Relaxed structures from a DFT study of the reaction SiHCl2* → SiCl2* + H* (decomposition of an adsorbed fragment; the group's H moves to a surface Si atom that is three or more bonds from its site, and its Si atom bonds to a surface Si atom that is two bonds from its site) at the two atoms of one dimer (Si-SiHCl2 and Si-H) on otherwise clean Si(001)-2×1

They can include metastable forms and reference structures, such as a clean host or a free molecule. Learned potentials proposed many of the starting structures, and made any amorphous part.

A slab (Cl2H34Si113), relaxed in r2SCAN+rVV10 with the first 64 atoms held:
149
Lattice="15.3748 0 0 0 15.3748 0 0 0 25" pbc="T T F"
H 1.922 0.789 6
H 5.766 0.789 6
H 9.609 0.789 6
H 13.453 0.789 6
H 1.922 3.055 6
H 5.766 3.055 6
H 9.609 3.055 6
H 13.453 3.055 6
H 1.922 4.633 6
H 5.766 4.633 6
H 9.609 4.633 6
H 13.453 4.633 6
H 1.922 6.899 6
H 5.766 6.899 6
H 9.609 6.899 6
H 13.453 6.899 6
H 1.922 8.476 6
H 5.766 8.476 6
H 9.609 8.476 6
H 13.453 8.476 6
H 1.922 10.742 6
H 5.766 10.742 6
H 9.609 10.742 6
H 13.453 10.742 6
H 1.922 12.32 6
H 5.766 12.32 6
H 9.609 12.32 6
H 13.453 12.32 6
H 1.922 14.586 6
H 5.766 14.586 6
H 9.609 14.586 6
H 13.453 14.586 6
Si 1.922 1.922 6.968
Si 5.766 1.922 6.968
Si 9.609 1.922 6.968
Si 13.453 1.922 6.968
Si 1.922 5.766 6.968
Si 5.766 5.766 6.968
Si 9.609 5.766 6.968
Si 13.453 5.766 6.968
Si 1.922 9.609 6.968
Si 5.766 9.609 6.968
Si 9.609 9.609 6.968
Si 13.453 9.609 6.968
Si 1.922 13.453 6.968
Si 5.766 13.453 6.968
Si 9.609 13.453 6.968
Si 13.453 13.453 6.968
Si 0 1.922 8.327
Si 3.844 1.922 8.327
Si 7.687 1.922 8.327
Si 11.531 1.922 8.327
Si 0 5.766 8.327
Si 3.844 5.766 8.327
Si 7.687 5.766 8.327
Si 11.531 5.766 8.327
Si 0 9.609 8.327
Si 3.844 9.609 8.327
Si 7.687 9.609 8.327
Si 11.531 9.609 8.327
Si 0 13.453 8.327
Si 3.844 13.453 8.327
Si 7.687 13.453 8.327
Si 11.531 13.453 8.327
Si 7.631 0 9.703
Si 11.517 0 9.715
Si 3.899 3.845 9.682
Si 7.656 3.846 9.684
Si 11.569 3.849 9.697
Si 15.349 3.844 9.682
Si 3.857 7.682 9.674
Si 7.64 7.682 9.68
Si 11.577 7.671 9.666
Si 15.325 7.686 9.673
Si 3.903 11.538 9.673
Si 7.679 11.539 9.686
Si 11.609 11.543 9.672
Si 15.363 11.534 9.684
Si 3.866 15.369 9.693
Si 15.307 15.371 9.677
Si 1.943 3.845 10.938
Si 1.898 7.692 10.939
Si 9.617 7.677 10.911
Si 1.957 11.534 10.94
Si 9.661 11.578 10.924
Si 1.887 15.372 10.935
Si 9.601 3.874 10.97
Si 9.551 15.354 11.031
Si 5.785 3.842 11.145
Si 13.47 3.845 11.139
Si 5.735 7.686 11.112
Si 13.448 7.69 11.123
Si 5.783 11.547 11.12
Si 13.49 11.53 11.137
Si 13.421 15.353 11.135
Si 5.744 15.344 11.165
Si 9.731 9.621 12.139
Si 1.915 1.921 12.257
Si 9.595 1.967 12.312
Si 1.918 5.768 12.262
Si 9.6 5.794 12.308
Si 1.94 9.613 12.268
Si 1.916 13.456 12.269
Si 9.573 13.424 12.385
Si 5.73 1.911 12.543
Si 13.479 1.906 12.523
Si 5.738 5.779 12.539
Si 13.468 5.774 12.534
Si 5.755 9.614 12.482
Si 13.466 9.603 12.532
Si 5.785 13.42 12.602
Si 13.438 13.442 12.56
Si 7.88 9.617 13.489
Si 11.435 9.68 13.741
Si 0.111 1.809 13.802
Si 7.723 1.782 13.841
Si 11.463 1.91 13.772
Si 3.714 2.024 13.802
Si 3.723 5.662 13.8
Si 11.436 5.784 13.775
Si 0.11 5.884 13.804
Si 7.738 5.88 13.836
Si 0.113 9.499 13.784
Si 3.761 9.723 13.8
Si 3.73 13.339 13.807
Si 0.095 13.561 13.798
Si 11.444 13.262 13.87
Si 7.787 13.36 13.94
Si 0.986 3.848 14.53
Si 2.865 7.702 14.536
Si 0.978 11.531 14.52
Si 2.843 15.364 14.542
Si 8.484 3.816 14.622
Si 10.559 15.277 14.56
Si 10.857 7.746 14.944
Si 10.849 3.835 14.976
Si 8.463 7.877 14.963
Si 8.529 11.308 14.995
Si 8.328 15.309 15.199
Si 3.209 3.844 15.26
Si 0.639 7.7 15.261
Si 10.949 11.417 15.283
Si 3.191 11.528 15.251
Si 0.617 15.369 15.264
H 11.369 7.752 16.346
H 11.204 3.848 16.423
Si 7.833 9.583 16.539
Cl 5.78 9.498 16.824
Cl 8.703 9.52 18.407

A slab (Cl2H34Si113), relaxed in r2SCAN+rVV10 with the first 64 atoms held:
149
Lattice="15.3748 0 0 0 15.3748 0 0 0 25" pbc="T T F"
H 1.922 0.789 6
H 5.766 0.789 6
H 9.609 0.789 6
H 13.453 0.789 6
H 1.922 3.055 6
H 5.766 3.055 6
H 9.609 3.055 6
H 13.453 3.055 6
H 1.922 4.633 6
H 5.766 4.633 6
H 9.609 4.633 6
H 13.453 4.633 6
H 1.922 6.899 6
H 5.766 6.899 6
H 9.609 6.899 6
H 13.453 6.899 6
H 1.922 8.476 6
H 5.766 8.476 6
H 9.609 8.476 6
H 13.453 8.476 6
H 1.922 10.742 6
H 5.766 10.742 6
H 9.609 10.742 6
H 13.453 10.742 6
H 1.922 12.32 6
H 5.766 12.32 6
H 9.609 12.32 6
H 13.453 12.32 6
H 1.922 14.586 6
H 5.766 14.586 6
H 9.609 14.586 6
H 13.453 14.586 6
Si 1.922 1.922 6.968
Si 5.766 1.922 6.968
Si 9.609 1.922 6.968
Si 13.453 1.922 6.968
Si 1.922 5.766 6.968
Si 5.766 5.766 6.968
Si 9.609 5.766 6.968
Si 13.453 5.766 6.968
Si 1.922 9.609 6.968
Si 5.766 9.609 6.968
Si 9.609 9.609 6.968
Si 13.453 9.609 6.968
Si 1.922 13.453 6.968
Si 5.766 13.453 6.968
Si 9.609 13.453 6.968
Si 13.453 13.453 6.968
Si 0 1.922 8.327
Si 3.844 1.922 8.327
Si 7.687 1.922 8.327
Si 11.531 1.922 8.327
Si 0 5.766 8.327
Si 3.844 5.766 8.327
Si 7.687 5.766 8.327
Si 11.531 5.766 8.327
Si 0 9.609 8.327
Si 3.844 9.609 8.327
Si 7.687 9.609 8.327
Si 11.531 9.609 8.327
Si 0 13.453 8.327
Si 3.844 13.453 8.327
Si 7.687 13.453 8.327
Si 11.531 13.453 8.327
Si 15.312 -0.001 9.677
Si 3.902 3.846 9.687
Si 7.657 3.847 9.688
Si 15.345 3.844 9.689
Si 11.559 3.852 9.703
Si 3.862 7.681 9.676
Si 7.644 7.683 9.684
Si 11.574 7.675 9.665
Si 15.329 7.685 9.672
Si 3.898 11.539 9.671
Si 7.669 11.535 9.678
Si 11.604 11.542 9.667
Si 15.363 11.534 9.682
Si 3.871 15.372 9.695
Si 7.638 15.372 9.704
Si 11.524 15.368 9.705
Si 1.891 0.003 10.936
Si 1.943 3.845 10.941
Si 9.622 7.649 10.921
Si 1.901 7.688 10.938
Si 1.954 11.536 10.941
Si 9.651 11.56 10.911
Si 9.595 3.871 10.984
Si 9.571 15.357 11.019
Si 13.422 0 11.129
Si 13.46 3.847 11.146
Si 5.738 7.671 11.12
Si 13.449 7.678 11.116
Si 5.777 11.549 11.118
Si 13.485 11.536 11.129
Si 5.786 3.846 11.153
Si 5.75 15.366 11.168
Si 9.706 9.609 12.13
Si 1.914 1.922 12.266
Si 9.562 1.943 12.298
Si 1.914 5.768 12.267
Si 9.569 5.79 12.333
Si 1.941 9.611 12.264
Si 9.549 13.403 12.348
Si 1.914 13.46 12.265
Si 13.453 1.914 12.542
Si 13.448 5.775 12.548
Si 5.738 9.611 12.47
Si 13.498 9.602 12.507
Si 13.46 13.456 12.54
Si 5.759 1.924 12.565
Si 5.758 5.775 12.567
Si 5.769 13.434 12.586
Si 7.855 9.605 13.487
Si 11.462 9.591 13.698
Si 0.1 1.813 13.803
Si 7.777 1.882 13.832
Si 3.726 2.032 13.805
Si 11.416 1.964 13.779
Si 3.725 5.66 13.802
Si 11.409 5.773 13.79
Si 0.1 5.883 13.802
Si 0.123 9.496 13.787
Si 3.755 9.72 13.801
Si 3.724 13.349 13.803
Si 11.438 13.393 13.808
Si 0.101 13.572 13.802
Si 7.756 5.825 13.881
Si 7.769 13.421 13.922
Si 2.848 0.003 14.546
Si 0.978 3.849 14.533
Si 2.86 7.695 14.537
Si 0.979 11.536 14.517
Si 10.466 15.36 14.565
Si 10.765 11.449 14.92
Si 8.382 3.846 14.982
Si 10.775 3.863 15.022
Si 10.822 7.727 14.963
Si 8.425 7.867 14.963
Si 8.376 11.338 14.984
Si 3.192 11.533 15.246
Si 8.263 15.364 15.197
Si 0.62 0.004 15.269
Si 3.2 3.847 15.261
Si 0.633 7.695 15.264
H 11.334 3.844 16.403
H 11.354 7.778 16.355
Si 7.833 9.573 16.539
Cl 5.795 9.51 16.897
Cl 8.787 9.579 18.367
